Relaxed structures: Fm-3m CaF2(110) on R-3m RbPrSe2(10-14)

6 cells of CaF2(110) on 3 of RbPrSe2(10-14), with [1-1-1] along [20-2-1]; the film is strained by +0.0% and −1.2% in the plane and +0.6% along its normal. The learned potential PET-MAD placed the film on the substrate, for up to three pairs of terminations. DFT then relaxed up to 6 Å on each side of the interface, with the rest of the substrate held and the rest of the film rigid, and the same atoms of each slab alone.

The interface (60 Ca, 120 F, 18 Pr, 18 Rb and 36 Se atoms), relaxed in r2SCAN+rVV10:
252
Lattice="0 9.3979 0 -13.1334 0 0 0 0 50.4" pbc="T T F"
Se -13.13 1.775 6.826
Se -8.753 1.775 6.826
Se -4.375 1.775 6.826
Rb -10.939 8.479 6.891
Rb -6.561 8.479 6.891
Rb -2.183 8.479 6.891
Pr -10.945 3.685 7.208
Pr -6.567 3.685 7.208
Pr -2.189 3.685 7.208
Se -8.755 5.785 7.217
Se -4.378 5.785 7.217
Se 0 5.785 7.217
Se -10.945 3.831 10.119
Se -6.567 3.831 10.119
Se -2.189 3.831 10.119
Rb -13.132 1.173 10.22
Rb -8.754 1.173 10.22
Rb -4.377 1.173 10.22
Pr -8.757 5.929 10.211
Pr -4.379 5.929 10.211
Pr -0.002 5.929 10.211
Se -10.949 7.962 10.407
Se -6.571 7.962 10.407
Se -2.193 7.962 10.407
Se -8.756 5.931 13.265
Se -4.378 5.931 13.265
Se 0 5.931 13.265
Rb -10.944 3.28 13.458
Rb -6.567 3.28 13.458
Rb -2.189 3.28 13.458
Pr -10.944 7.979 13.458
Pr -6.567 7.979 13.458
Pr -2.189 7.979 13.458
Se -8.756 0.629 13.65
Se -4.378 0.629 13.65
Se 0 0.629 13.65
Se -10.944 7.97 16.461
Se -6.567 7.97 16.461
Se -2.189 7.97 16.461
Pr -8.756 0.62 16.654
Pr -4.378 0.62 16.654
Pr 0 0.62 16.654
Rb -8.756 5.319 16.654
Rb -4.378 5.319 16.654
Rb 0 5.319 16.654
Se -10.944 2.668 16.846
Se -6.567 2.668 16.846
Se -2.189 2.668 16.846
Se -8.752 0.642 19.683
Se -0.022 0.633 19.684
Se -4.352 0.651 19.684
Pr -6.568 2.653 19.83
Rb -10.911 7.422 19.848
Rb -6.571 7.402 19.822
Pr -10.954 2.665 19.88
Pr -2.166 2.716 19.888
Se -8.748 4.71 19.934
Rb -2.213 7.378 19.869
Se -4.392 4.707 20.013
Se -13.124 4.765 20.005
Pr -8.738 4.863 22.845
Se -6.601 2.733 22.899
Se -10.955 2.787 22.871
Rb -4.278 0.132 23.042
Se -2.118 2.832 22.998
Pr -4.457 4.835 23.001
Pr -13.068 4.943 23.014
Rb -0.139 0.105 23.096
Se -6.617 6.865 23.128
Se -10.824 6.902 23.222
Se -2.269 6.796 23.325
Rb -8.696 0.173 23.393
F -13.001 4.846 25.325
F -4.939 4.765 25.311
F -8.56 4.71 25.359
Ca -6.816 3.25 25.868
F -0.684 0.718 25.998
Ca -9.75 6.564 26.016
F -7.219 0.971 26.089
F -4.837 2.239 26.149
Ca -0.732 3.007 26.137
Ca -3.292 6.383 26.126
F -9.581 8.831 26.075
F -3.143 8.705 26.155
F -11.667 2.339 26.289
F -11.815 7.288 26.325
F -5.367 7.258 26.322
Ca -11.712 0.109 26.392
Ca -5.197 0.069 26.44
F -2.445 4.356 26.56
F -8.425 7.078 27.849
Ca -8.427 0.191 27.949
F -8.466 2.568 27.873
F -6.267 4.088 27.909
F -10.566 5.475 27.893
F -1.847 7.025 27.881
Ca -1.895 0.003 27.958
F -1.817 2.284 28.04
Ca -3.942 3.287 27.965
Ca -12.825 6.29 28.023
Ca -10.661 3.194 28.09
F -12.864 4.005 28.067
F -10.595 0.859 28.196
F -4.052 0.864 28.207
F -4.13 5.619 28.163
Ca -6.242 6.411 28.159
F -12.857 8.72 28.194
F -6.331 8.752 28.24
F -5.156 2.517 29.947
Ca -7.34 3.249 29.917
Ca -9.524 6.356 29.937
F -11.693 7.088 29.933
F -9.47 8.659 29.94
Ca -11.724 0.073 30.039
Ca -5.149 0.141 30.049
F -0.775 0.879 30.027
F -7.39 0.965 29.962
F -11.715 2.446 29.996
Ca -0.784 3.196 29.978
F -9.539 4.02 29.969
F -2.936 3.999 29.964
F -7.349 5.587 29.979
F -0.763 5.59 29.987
Ca -2.942 6.35 29.981
F -5.153 7.179 30.035
F -2.92 8.654 29.955
Ca -8.433 0.1 31.906
Ca -1.866 0.1 31.906
F -10.628 0.885 31.906
F -4.061 0.885 31.906
F -8.425 2.448 31.906
F -1.858 2.448 31.906
Ca -10.621 3.232 31.906
Ca -4.055 3.232 31.906
F -12.816 4.017 31.906
F -6.25 4.017 31.906
F -10.614 5.581 31.906
F -4.047 5.581 31.906
Ca -12.81 6.365 31.906
Ca -6.244 6.365 31.906
F -8.439 7.15 31.906
F -1.872 7.15 31.906
F -12.803 8.713 31.906
F -6.236 8.713 31.906
Ca -11.716 0.1 33.835
Ca -5.149 0.1 33.835
F -7.344 0.885 33.835
F -0.778 0.885 33.835
F -11.708 2.448 33.835
F -5.141 2.448 33.835
Ca -7.338 3.232 33.835
Ca -0.771 3.232 33.835
F -9.533 4.017 33.835
F -2.966 4.017 33.835
F -7.33 5.581 33.835
F -0.764 5.581 33.835
Ca -9.527 6.365 33.835
Ca -2.96 6.365 33.835
F -11.722 7.15 33.835
F -5.155 7.15 33.835
F -9.519 8.713 33.835
F -2.953 8.713 33.835
Ca -8.433 0.1 35.765
Ca -1.866 0.1 35.765
F -10.628 0.885 35.765
F -4.061 0.885 35.765
F -8.425 2.448 35.765
F -1.858 2.448 35.765
Ca -10.621 3.232 35.765
Ca -4.055 3.232 35.765
F -12.816 4.017 35.765
F -6.25 4.017 35.765
F -10.614 5.581 35.765
F -4.047 5.581 35.765
Ca -12.81 6.365 35.765
Ca -6.244 6.365 35.765
F -8.439 7.15 35.765
F -1.872 7.15 35.765
F -12.803 8.713 35.765
F -6.236 8.713 35.765
Ca -11.716 0.1 37.694
Ca -5.149 0.1 37.694
F -7.344 0.885 37.694
F -0.778 0.885 37.694
F -11.708 2.448 37.694
F -5.141 2.448 37.694
Ca -7.338 3.232 37.694
Ca -0.771 3.232 37.694
F -9.533 4.017 37.694
F -2.966 4.017 37.694
F -7.33 5.581 37.694
F -0.764 5.581 37.694
Ca -9.527 6.365 37.694
Ca -2.96 6.365 37.694
F -11.722 7.15 37.694
F -5.155 7.15 37.694
F -9.519 8.713 37.694
F -2.953 8.713 37.694
Ca -8.432 0.099 39.602
Ca -1.866 0.099 39.602
F -10.627 0.883 39.635
F -4.061 0.883 39.635
F -8.421 2.449 39.635
F -1.854 2.449 39.635
Ca -10.621 3.231 39.602
Ca -4.054 3.231 39.602
F -12.816 4.016 39.635
F -6.249 4.016 39.635
F -10.61 5.581 39.635
F -4.043 5.581 39.635
Ca -12.81 6.364 39.602
Ca -6.243 6.364 39.602
F -8.438 7.148 39.635
F -1.872 7.148 39.635
F -12.799 8.714 39.635
F -6.232 8.714 39.635
F -7.337 0.884 41.529
F -0.77 0.884 41.529
F -11.715 2.441 41.531
F -5.148 2.441 41.531
F -9.526 4.016 41.529
F -2.959 4.016 41.529
F -7.337 5.574 41.531
F -0.77 5.574 41.531
F -11.715 7.149 41.529
F -5.148 7.149 41.529
F -9.526 8.706 41.531
F -2.959 8.706 41.531
Ca -11.716 0.095 41.631
Ca -5.149 0.095 41.631
Ca -7.338 3.228 41.631
Ca -0.771 3.228 41.631
Ca -9.527 6.361 41.631
Ca -2.96 6.361 41.631
Ca -8.431 0.094 43.318
Ca -1.865 0.094 43.318
Ca -10.62 3.227 43.318
Ca -4.053 3.227 43.318
Ca -12.809 6.359 43.318
Ca -6.242 6.359 43.318
F -10.573 0.921 43.504
F -4.006 0.921 43.504
F -8.474 2.403 43.496
F -1.908 2.403 43.496
F -12.762 4.054 43.504
F -6.195 4.054 43.504
F -10.663 5.535 43.496
F -4.096 5.535 43.496
F -8.384 7.186 43.504
F -1.818 7.186 43.504
F -12.852 8.668 43.496
F -6.285 8.668 43.496

The strained slab of Fm-3m CaF2(110) alone (60 Ca and 120 F atoms), relaxed in r2SCAN+rVV10:
180
Lattice="0 9.3979 0 -13.1334 0 0 0 0 30.72" pbc="T T F"
F -7.286 0.946 6.68
F -0.719 0.946 6.68
F -11.746 2.434 6.681
F -5.179 2.434 6.681
F -9.475 4.079 6.68
F -2.908 4.079 6.68
F -7.368 5.566 6.681
F -0.801 5.566 6.681
F -11.664 7.212 6.68
F -5.097 7.212 6.68
F -9.557 8.699 6.681
F -2.99 8.699 6.681
Ca -11.705 0.123 6.844
Ca -5.138 0.123 6.844
Ca -7.327 3.256 6.844
Ca -0.76 3.256 6.844
Ca -9.516 6.389 6.844
Ca -2.949 6.389 6.844
Ca -8.422 0.124 8.542
Ca -1.855 0.124 8.542
Ca -10.611 3.257 8.542
Ca -4.044 3.257 8.542
Ca -12.8 6.389 8.542
Ca -6.233 6.389 8.542
F -10.611 0.912 8.638
F -4.044 0.912 8.638
F -8.421 2.469 8.638
F -1.855 2.469 8.638
F -12.8 4.044 8.638
F -6.233 4.044 8.638
F -10.61 5.602 8.638
F -4.043 5.602 8.638
F -8.422 7.177 8.638
F -1.855 7.177 8.638
F -12.799 8.734 8.638
F -6.232 8.734 8.638
F -7.335 0.909 10.533
F -0.768 0.909 10.533
F -11.698 2.474 10.533
F -5.132 2.474 10.533
F -9.524 4.042 10.533
F -2.957 4.042 10.533
F -7.321 5.606 10.533
F -0.754 5.606 10.533
F -11.713 7.174 10.533
F -5.146 7.174 10.533
F -9.509 8.739 10.533
F -2.943 8.739 10.533
Ca -11.706 0.125 10.565
Ca -5.139 0.125 10.565
Ca -7.328 3.258 10.565
Ca -0.761 3.258 10.565
Ca -9.517 6.39 10.565
Ca -2.95 6.39 10.565
Ca -8.423 0.126 12.466
Ca -1.856 0.126 12.466
F -10.618 0.911 12.466
F -4.051 0.911 12.466
F -8.415 2.474 12.466
F -1.849 2.474 12.466
Ca -10.612 3.258 12.466
Ca -4.045 3.258 12.466
F -12.807 4.043 12.466
F -6.24 4.043 12.466
F -10.604 5.607 12.466
F -4.038 5.607 12.466
Ca -12.801 6.391 12.466
Ca -6.234 6.391 12.466
F -8.429 7.176 12.466
F -1.863 7.176 12.466
F -12.793 8.739 12.466
F -6.226 8.739 12.466
Ca -11.706 0.126 14.395
Ca -5.14 0.126 14.395
F -7.335 0.911 14.395
F -0.768 0.911 14.395
F -11.699 2.474 14.395
F -5.132 2.474 14.395
Ca -7.329 3.258 14.395
Ca -0.762 3.258 14.395
F -9.524 4.043 14.395
F -2.957 4.043 14.395
F -7.321 5.607 14.395
F -0.754 5.607 14.395
Ca -9.518 6.391 14.395
Ca -2.951 6.391 14.395
F -11.713 7.176 14.395
F -5.146 7.176 14.395
F -9.51 8.739 14.395
F -2.943 8.739 14.395
Ca -8.423 0.126 16.324
Ca -1.856 0.126 16.324
F -10.618 0.911 16.325
F -4.051 0.911 16.325
F -8.415 2.474 16.325
F -1.849 2.474 16.325
Ca -10.612 3.258 16.324
Ca -4.045 3.258 16.324
F -12.807 4.043 16.325
F -6.24 4.043 16.325
F -10.604 5.607 16.325
F -4.038 5.607 16.325
Ca -12.801 6.391 16.324
Ca -6.234 6.391 16.324
F -8.429 7.176 16.325
F -1.863 7.176 16.325
F -12.793 8.739 16.325
F -6.226 8.739 16.325
Ca -11.706 0.126 18.254
Ca -5.14 0.126 18.254
F -7.335 0.911 18.254
F -0.768 0.911 18.254
F -11.699 2.474 18.254
F -5.132 2.474 18.254
Ca -7.329 3.258 18.254
Ca -0.762 3.258 18.254
F -9.524 4.043 18.254
F -2.957 4.043 18.254
F -7.321 5.607 18.254
F -0.754 5.607 18.254
Ca -9.518 6.391 18.254
Ca -2.951 6.391 18.254
F -11.713 7.176 18.254
F -5.146 7.176 18.254
F -9.51 8.739 18.254
F -2.943 8.739 18.254
Ca -8.423 0.125 20.162
Ca -1.856 0.125 20.162
F -10.618 0.909 20.195
F -4.051 0.909 20.195
F -8.411 2.474 20.194
F -1.845 2.474 20.194
Ca -10.612 3.257 20.162
Ca -4.045 3.257 20.162
F -12.807 4.042 20.195
F -6.24 4.042 20.195
F -10.6 5.607 20.194
F -4.034 5.607 20.194
Ca -12.801 6.39 20.162
Ca -6.234 6.39 20.162
F -8.429 7.174 20.195
F -1.862 7.174 20.195
F -12.789 8.74 20.194
F -6.223 8.74 20.194
F -7.327 0.91 22.089
F -0.761 0.91 22.089
F -11.705 2.467 22.091
F -5.138 2.467 22.091
F -9.516 4.042 22.089
F -2.95 4.042 22.089
F -7.327 5.6 22.091
F -0.761 5.6 22.091
F -11.705 7.175 22.089
F -5.138 7.175 22.089
F -9.516 8.732 22.091
F -2.95 8.732 22.091
Ca -11.706 0.121 22.191
Ca -5.14 0.121 22.191
Ca -7.329 3.254 22.191
Ca -0.762 3.254 22.191
Ca -9.518 6.387 22.191
Ca -2.951 6.387 22.191
Ca -8.422 0.12 23.878
Ca -1.855 0.12 23.878
Ca -10.611 3.253 23.878
Ca -4.044 3.253 23.878
Ca -12.8 6.385 23.878
Ca -6.233 6.385 23.878
F -10.564 0.947 24.064
F -3.997 0.947 24.064
F -8.465 2.429 24.056
F -1.898 2.429 24.056
F -12.753 4.08 24.064
F -6.186 4.08 24.064
F -10.654 5.561 24.056
F -4.087 5.561 24.056
F -8.375 7.213 24.064
F -1.808 7.213 24.064
F -12.843 8.694 24.056
F -6.276 8.694 24.056
